Relaxed point defects in MoSe2 (R3m)

Each is one defect in a periodic cell, named by the atoms that it adds and removes. Nearby atoms may have rearranged, and its site needn't be the most stable one. Unless it was free, the lattice is the bulk crystal's, which may come from another functional.

Hf in place of one Mo atom (HfMo31Se64, charge -1, atomic moments summing to 0.9 μB), relaxed in r2SCAN+rVV10:
96
Lattice="-13.2329 0 0 -6.6165 -11.46 0 -6.6165 -3.82 13.0662" pbc="T T T"
Mo -14.896 -8.596 0.001
Mo -11.574 -8.594 0.001
Mo -8.281 -8.544 0.001
Mo -4.958 -8.54 0.001
Mo -13.234 -5.722 0.001
Mo -9.917 -5.722 0
Mo -6.619 -5.715 0
Mo -3.317 -5.722 0
Mo -11.547 -2.895 0
Mo -8.264 -2.867 0
Mo -4.975 -2.868 0
Mo -1.688 -2.896 0.001
Mo -9.879 -0.018 0
Mo -6.619 -0.004 0
Mo -3.356 -0.013 0.001
Hf -0.008 -0.006 0.001
Se -16.551 -9.553 1.648
Se -9.92 -9.552 1.648
Se -13.234 -3.812 1.65
Se -13.234 -9.547 1.654
Se -6.618 -9.465 1.683
Se -14.888 -6.683 1.654
Se -11.58 -6.683 1.654
Se -8.276 -6.66 1.663
Se -4.959 -6.657 1.662
Se -9.911 -3.832 1.662
Se -6.619 -3.817 1.662
Se -3.324 -3.83 1.66
Se -11.508 -0.996 1.686
Se -8.249 -0.961 1.662
Se -4.983 -0.96 1.66
Se -1.726 -0.994 1.69
Se -19.849 -11.46 4.87
Se -16.541 -11.461 4.873
Se -13.233 -11.46 4.874
Se -9.925 -11.46 4.873
Se -18.195 -8.594 4.873
Se -14.888 -8.595 4.871
Se -11.578 -8.595 4.871
Se -8.271 -8.594 4.873
Se -16.541 -5.73 4.874
Se -13.233 -5.729 4.871
Se -9.925 -5.73 4.874
Se -6.617 -5.729 4.876
Se -14.887 -2.865 4.873
Se -11.578 -2.865 4.874
Se -8.271 -2.865 4.876
Se -4.962 -2.865 4.876
Mo -13.233 -13.369 6.534
Mo -18.196 -10.505 6.53
Mo -14.888 -10.504 6.53
Mo -11.579 -10.504 6.53
Mo -8.271 -10.505 6.531
Mo -16.541 -7.64 6.531
Mo -13.233 -7.64 6.528
Mo -9.925 -7.64 6.531
Mo -6.617 -7.639 6.533
Mo -14.887 -4.775 6.531
Mo -11.58 -4.775 6.531
Mo -8.272 -4.775 6.535
Mo -4.962 -4.775 6.534
Mo -13.233 -1.91 6.532
Mo -9.925 -1.91 6.533
Mo -3.309 -1.91 6.532
Se -19.849 -11.46 8.191
Se -16.54 -11.459 8.192
Se -13.233 -11.458 8.191
Se -9.925 -11.46 8.193
Se -18.194 -8.595 8.192
Se -14.886 -8.595 8.189
Se -11.58 -8.595 8.19
Se -8.271 -8.595 8.193
Se -16.539 -5.731 8.191
Se -13.233 -5.732 8.19
Se -9.927 -5.732 8.192
Se -6.616 -5.729 8.196
Se -14.887 -2.866 8.193
Se -11.579 -2.866 8.193
Se -8.27 -2.865 8.196
Se -4.963 -2.865 8.196
Se -23.166 -13.372 11.423
Se -19.851 -13.366 11.415
Se -16.536 -13.372 11.421
Se -13.234 -13.288 11.389
Se -21.505 -10.504 11.416
Se -18.197 -10.504 11.415
Se -14.892 -10.482 11.405
Se -11.576 -10.479 11.407
Se -16.528 -7.651 11.405
Se -9.939 -7.65 11.408
Se -19.851 -7.633 11.42
Se -13.234 -7.638 11.406
Se -18.127 -4.814 11.384
Se -14.866 -4.78 11.405
Se -11.598 -4.78 11.408
Se -8.34 -4.813 11.381

V in place of one Mo atom (Mo31Se64V, charge -1), relaxed in r2SCAN+rVV10:
96
Lattice="-13.2329 0 0 -6.6165 -11.46 0 -6.6165 -3.82 13.0662" pbc="T T T"
Mo -16.534 -11.457 0.001
Mo -9.935 -11.458 0.001
Mo -18.19 -8.589 0.001
Mo -14.888 -8.595 0.001
Mo -11.58 -8.595 0.001
Mo -8.279 -8.588 0.001
Mo -13.235 -5.73 0.001
Mo -9.92 -5.726 0.001
Mo -6.619 -5.731 0
Mo -3.317 -5.726 0
Mo -14.891 -2.874 0.001
Mo -11.578 -2.874 0.001
Mo -8.273 -2.865 0
Mo -4.964 -2.865 0
Mo -6.618 -0.009 0
V -0.001 0 0.001
Se -6.618 -9.587 1.629
Se -11.613 -0.936 1.629
Se -1.621 -0.936 1.628
Se -16.543 -9.551 1.659
Se -13.234 -9.554 1.656
Se -9.925 -9.552 1.659
Se -14.891 -6.684 1.656
Se -11.578 -6.684 1.656
Se -8.269 -6.687 1.662
Se -4.967 -6.687 1.661
Se -13.234 -3.819 1.659
Se -9.926 -3.817 1.662
Se -6.618 -3.82 1.656
Se -3.309 -3.817 1.661
Se -8.275 -0.957 1.661
Se -4.96 -0.957 1.661
Se -19.849 -11.46 4.873
Se -16.541 -11.461 4.873
Se -13.233 -11.46 4.874
Se -9.924 -11.461 4.873
Se -18.196 -8.595 4.873
Se -14.887 -8.595 4.874
Se -11.578 -8.595 4.874
Se -8.27 -8.595 4.873
Se -16.541 -5.73 4.874
Se -13.233 -5.73 4.874
Se -9.924 -5.73 4.874
Se -6.616 -5.73 4.874
Se -14.887 -2.865 4.873
Se -11.578 -2.865 4.873
Se -8.27 -2.865 4.874
Se -4.962 -2.865 4.874
Mo -18.196 -10.505 6.531
Mo -14.887 -10.505 6.532
Mo -11.579 -10.505 6.532
Mo -8.271 -10.505 6.531
Mo -16.542 -7.64 6.532
Mo -13.233 -7.64 6.532
Mo -9.925 -7.64 6.532
Mo -6.617 -7.64 6.532
Mo -14.888 -4.775 6.532
Mo -11.579 -4.775 6.532
Mo -8.271 -4.775 6.532
Mo -4.963 -4.775 6.532
Mo -13.233 -1.91 6.531
Mo -9.925 -1.91 6.532
Mo -6.617 -1.91 6.532
Mo -3.309 -1.91 6.532
Se -19.849 -11.46 8.192
Se -16.541 -11.46 8.192
Se -13.233 -11.461 8.193
Se -9.925 -11.46 8.192
Se -18.196 -8.595 8.192
Se -14.887 -8.595 8.192
Se -11.579 -8.595 8.191
Se -8.271 -8.595 8.192
Se -16.542 -5.73 8.193
Se -13.233 -5.73 8.192
Se -9.924 -5.73 8.193
Se -6.617 -5.73 8.194
Se -14.887 -2.865 8.192
Se -11.579 -2.865 8.192
Se -8.271 -2.865 8.193
Se -4.963 -2.865 8.193
Se -23.159 -13.371 11.411
Se -19.85 -13.373 11.413
Se -16.54 -13.372 11.411
Se -13.234 -13.407 11.441
Se -21.507 -10.504 11.413
Se -18.194 -10.504 11.413
Se -14.886 -10.508 11.408
Se -11.583 -10.508 11.408
Se -19.85 -7.639 11.411
Se -16.543 -7.637 11.408
Se -13.234 -7.641 11.412
Se -9.925 -7.637 11.408
Se -18.229 -4.757 11.441
Se -14.891 -4.777 11.408
Se -11.576 -4.777 11.408
Se -8.238 -4.756 11.441

V in place of one Mo atom (Mo31Se64V, atomic moments summing to 0.9 μB), relaxed in r2SCAN+rVV10:
96
Lattice="-13.2329 0 0 -6.6165 -11.46 0 -6.6165 -3.82 13.0662" pbc="T T T"
Mo -14.894 -8.598 0
Mo -11.574 -8.597 0
Mo -8.274 -8.584 0
Mo -4.959 -8.583 -0.001
Mo -13.234 -5.723 -0.001
Mo -9.922 -5.727 0
Mo -6.618 -5.728 0
Mo -3.312 -5.727 -0.001
Mo -11.575 -2.872 -0.001
Mo -8.272 -2.864 -0.001
Mo -4.963 -2.864 -0.001
Mo -1.659 -2.873 -0.001
Mo -6.616 -0.003 -0.001
Mo -3.318 0 -0.001
Se -6.616 -9.581 1.623
Se -11.608 -0.939 1.621
Se -1.621 -0.937 1.621
Se -16.544 -9.552 1.656
Se -13.233 -9.55 1.653
Se -9.921 -9.551 1.657
Se -14.887 -6.685 1.653
Se -11.578 -6.684 1.654
Se -8.269 -6.682 1.658
Se -4.964 -6.682 1.657
Se -13.232 -3.817 1.657
Se -9.924 -3.818 1.657
Se -6.616 -3.818 1.655
Se -3.308 -3.818 1.656
Se -8.27 -0.956 1.656
Se -4.961 -0.956 1.656
Se -19.85 -11.46 4.874
Se -16.542 -11.461 4.874
Se -13.233 -11.46 4.876
Se -9.924 -11.461 4.874
Se -18.197 -8.595 4.874
Se -14.888 -8.595 4.875
Se -11.578 -8.595 4.875
Se -8.269 -8.595 4.874
Se -16.542 -5.729 4.876
Se -13.233 -5.728 4.876
Se -9.924 -5.729 4.876
Se -6.617 -5.729 4.876
Se -14.887 -2.863 4.874
Se -11.579 -2.864 4.875
Se -8.271 -2.865 4.876
Se -4.962 -2.865 4.876
Mo -18.196 -10.505 6.531
Mo -14.888 -10.505 6.532
Mo -11.579 -10.505 6.532
Mo -8.271 -10.505 6.532
Mo -16.542 -7.639 6.532
Mo -13.233 -7.64 6.532
Mo -9.925 -7.64 6.533
Mo -6.617 -7.639 6.533
Mo -14.888 -4.774 6.533
Mo -11.579 -4.774 6.533
Mo -8.271 -4.775 6.534
Mo -4.963 -4.775 6.534
Mo -13.233 -1.91 6.532
Mo -9.925 -1.91 6.533
Mo -6.617 -1.91 6.533
Mo -3.309 -1.91 6.533
Se -19.849 -11.46 8.191
Se -16.541 -11.46 8.191
Se -13.233 -11.461 8.193
Se -9.924 -11.461 8.192
Se -18.195 -8.596 8.191
Se -14.887 -8.596 8.191
Se -11.578 -8.596 8.191
Se -8.27 -8.596 8.192
Se -16.542 -5.73 8.193
Se -13.233 -5.731 8.191
Se -9.924 -5.73 8.194
Se -6.616 -5.73 8.194
Se -14.887 -2.866 8.192
Se -11.578 -2.865 8.192
Se -8.27 -2.866 8.194
Se -4.963 -2.866 8.194
Se -23.161 -13.37 11.411
Se -19.849 -13.369 11.414
Se -16.537 -13.37 11.411
Se -13.233 -13.399 11.444
Se -21.504 -10.505 11.414
Se -18.194 -10.505 11.414
Se -14.885 -10.502 11.41
Se -11.581 -10.502 11.41
Se -19.849 -7.638 11.41
Se -16.54 -7.638 11.409
Se -13.233 -7.639 11.412
Se -9.925 -7.638 11.41
Se -18.225 -4.758 11.443
Se -14.887 -4.776 11.41
Se -11.577 -4.775 11.411
Se -8.24 -4.757 11.444
Mo -16.532 -3.821 13.065
V -6.616 -3.82 13.064
